Relaxed structures from a DFT study of Cr on Mo's site beside a vacancy of Se in free-standing monolayer 2H-MoSe2

They can include metastable forms and reference structures, such as a clean host or a free molecule. Learned potentials proposed many of the starting structures, and made any amorphous part.

A slab (CrMo35Se71, charge -1, net moment 1 μB), relaxed in rev-vdW-DF2:
107
Lattice="19.8217 0 0 -9.9108 17.1661 0 0 0 19" pbc="T T F"
Se 0 1.805 7.771
Se 3.285 1.933 7.814
Se 16.537 1.934 7.814
Se -1.656 4.745 7.804
Se 1.656 4.745 7.804
Se 0 7.634 7.845
Se -6.602 13.346 7.846
Se 6.602 13.346 7.846
Se 9.911 13.341 7.836
Se -8.277 16.209 7.787
Se -4.956 16.217 7.841
Se 4.956 16.217 7.841
Se 8.277 16.209 7.787
Se 6.602 1.914 7.868
Se 9.911 1.912 7.886
Se 13.22 1.914 7.868
Se 4.954 4.77 7.867
Se 8.258 4.768 7.89
Se 11.564 4.768 7.89
Se 14.868 4.77 7.867
Se -3.304 7.62 7.866
Se 3.304 7.621 7.866
Se 6.606 7.627 7.883
Se 9.911 7.626 7.89
Se 13.216 7.627 7.883
Se -4.954 10.486 7.875
Se -1.653 10.492 7.866
Se 1.653 10.492 7.866
Se 4.955 10.486 7.875
Se 8.256 10.485 7.875
Se 11.565 10.485 7.875
Se -3.302 13.352 7.866
Se 0 13.355 7.87
Se 3.302 13.352 7.866
Se -1.651 16.218 7.871
Se 1.651 16.218 7.871
Cr 9.91 17.119 9.328
Mo -1.548 2.846 9.432
Mo 1.549 2.846 9.432
Mo 3.278 0.029 9.472
Mo 6.593 0.002 9.532
Mo 9.911 0 9.549
Mo 13.228 0.002 9.532
Mo 16.544 0.029 9.472
Mo 4.929 2.861 9.523
Mo 14.893 2.861 9.523
Mo -3.279 5.698 9.524
Mo 0 5.693 9.483
Mo 3.279 5.698 9.524
Mo -4.947 8.576 9.548
Mo -1.649 8.576 9.529
Mo 1.649 8.576 9.529
Mo 4.947 8.576 9.548
Mo -3.303 11.446 9.54
Mo 0 11.443 9.538
Mo 3.303 11.446 9.54
Mo -6.607 11.454 9.539
Mo 6.607 11.454 9.539
Mo 9.911 11.451 9.534
Mo -8.264 14.322 9.49
Mo -4.966 14.313 9.523
Mo -1.654 14.308 9.54
Mo 1.655 14.308 9.54
Mo 4.966 14.313 9.523
Mo 8.264 14.322 9.49
Mo 8.248 2.858 9.555
Mo 11.574 2.858 9.555
Mo 6.596 5.72 9.553
Mo 9.911 5.72 9.563
Mo 13.226 5.72 9.553
Mo 8.255 8.585 9.556
Mo 11.566 8.585 9.556
Se 3.178 1.917 11.145
Se 16.645 1.917 11.145
Se -8.378 16.335 11.063
Se 8.378 16.334 11.063
Se 6.569 1.903 11.21
Se 9.911 1.905 11.223
Se 13.253 1.903 11.21
Se -1.579 4.682 11.169
Se 1.58 4.682 11.169
Se 4.923 4.754 11.207
Se 8.248 4.764 11.228
Se 11.574 4.764 11.228
Se 14.899 4.754 11.207
Se -3.282 7.601 11.205
Se 0 7.59 11.179
Se 3.282 7.601 11.205
Se 6.596 7.629 11.225
Se 9.911 7.633 11.229
Se 13.226 7.629 11.225
Se -4.954 10.495 11.213
Se -1.65 10.482 11.207
Se 1.65 10.482 11.207
Se 4.955 10.495 11.213
Se 8.26 10.507 11.215
Se 11.562 10.508 11.215
Se -6.632 13.389 11.192
Se -3.318 13.362 11.204
Se 0 13.353 11.21
Se 3.318 13.362 11.205
Se 6.632 13.389 11.192
Se 9.911 13.391 11.178
Se -5.008 16.236 11.178
Se -1.667 16.216 11.211
Se 1.667 16.216 11.211
Se 5.008 16.236 11.177

A slab (CrMo35Se71, charge -2, net moment 2 μB), relaxed in rev-vdW-DF2:
107
Lattice="19.8217 0 0 -9.9108 17.1661 0 0 0 19" pbc="T T F"
Se -0.001 1.801 7.782
Se 3.317 1.92 7.783
Se 16.503 1.921 7.786
Se -1.655 4.748 7.8
Se 1.653 4.749 7.798
Se -0.001 7.627 7.845
Se -6.597 13.35 7.84
Se 6.597 13.351 7.842
Se 9.91 13.36 7.839
Se -8.26 16.212 7.781
Se -4.94 16.207 7.824
Se 4.94 16.208 7.827
Se 8.259 16.213 7.783
Se 6.612 1.911 7.854
Se 9.911 1.909 7.873
Se 13.21 1.911 7.857
Se 4.956 4.772 7.853
Se 8.259 4.771 7.878
Se 11.563 4.771 7.879
Se 14.864 4.772 7.856
Se -3.301 7.621 7.861
Se 3.3 7.622 7.859
Se 6.605 7.633 7.876
Se 9.911 7.633 7.883
Se 13.216 7.632 7.877
Se -4.952 10.487 7.872
Se -1.651 10.487 7.863
Se 1.651 10.488 7.863
Se 4.952 10.488 7.872
Se 8.256 10.496 7.872
Se 11.564 10.496 7.872
Se -3.296 13.345 7.858
Se 0 13.346 7.864
Se 3.296 13.346 7.86
Se -1.646 16.209 7.859
Se 1.646 16.21 7.86
Cr 9.911 17.103 9.334
Mo -1.612 2.82 9.406
Mo 1.612 2.82 9.404
Mo 3.314 0.032 9.459
Mo 16.507 0.033 9.461
Mo 4.938 2.858 9.506
Mo 8.253 2.858 9.541
Mo 11.568 2.858 9.543
Mo 14.882 2.859 9.509
Mo -3.282 5.698 9.513
Mo -0.001 5.691 9.483
Mo 3.281 5.698 9.511
Mo 6.598 5.721 9.541
Mo 13.222 5.722 9.543
Mo -4.945 8.577 9.543
Mo -1.647 8.575 9.527
Mo 1.646 8.575 9.527
Mo 4.944 8.577 9.542
Mo 8.255 8.591 9.548
Mo 11.566 8.591 9.549
Mo -3.299 11.443 9.537
Mo 0 11.439 9.536
Mo 3.298 11.443 9.537
Mo -6.603 11.458 9.535
Mo 6.603 11.458 9.535
Mo 9.91 11.464 9.53
Mo -8.252 14.33 9.486
Mo -4.952 14.311 9.515
Mo -1.651 14.303 9.533
Mo 1.65 14.304 9.533
Mo 4.952 14.311 9.517
Mo 8.252 14.331 9.487
Mo -3.307 17.162 9.518
Mo 0 17.162 9.537
Mo 3.306 17.162 9.521
Mo 9.91 5.723 9.552
Se 3.205 1.908 11.143
Se 16.616 1.909 11.146
Se 1.592 4.658 11.148
Se -8.352 16.345 11.062
Se 8.353 16.345 11.063
Se 6.575 1.901 11.194
Se 9.91 1.903 11.21
Se 13.245 1.901 11.196
Se -1.592 4.659 11.15
Se 4.925 4.751 11.19
Se 8.248 4.764 11.215
Se 11.572 4.764 11.216
Se 14.895 4.751 11.193
Se -3.281 7.596 11.2
Se 0 7.583 11.178
Se 3.28 7.595 11.198
Se 6.596 7.629 11.215
Se 9.91 7.637 11.219
Se 13.224 7.629 11.216
Se -4.953 10.495 11.208
Se -1.65 10.478 11.206
Se 1.649 10.477 11.206
Se 4.952 10.494 11.208
Se 8.259 10.515 11.208
Se 11.562 10.516 11.208
Se -0.001 13.349 11.205
Se -6.623 13.394 11.187
Se -3.311 13.359 11.2
Se 3.31 13.358 11.201
Se 6.623 13.393 11.188
Se 9.911 13.411 11.171
Se -4.991 16.232 11.168
Se -1.663 16.213 11.201
Se 1.661 16.213 11.202
Se 4.991 16.232 11.171
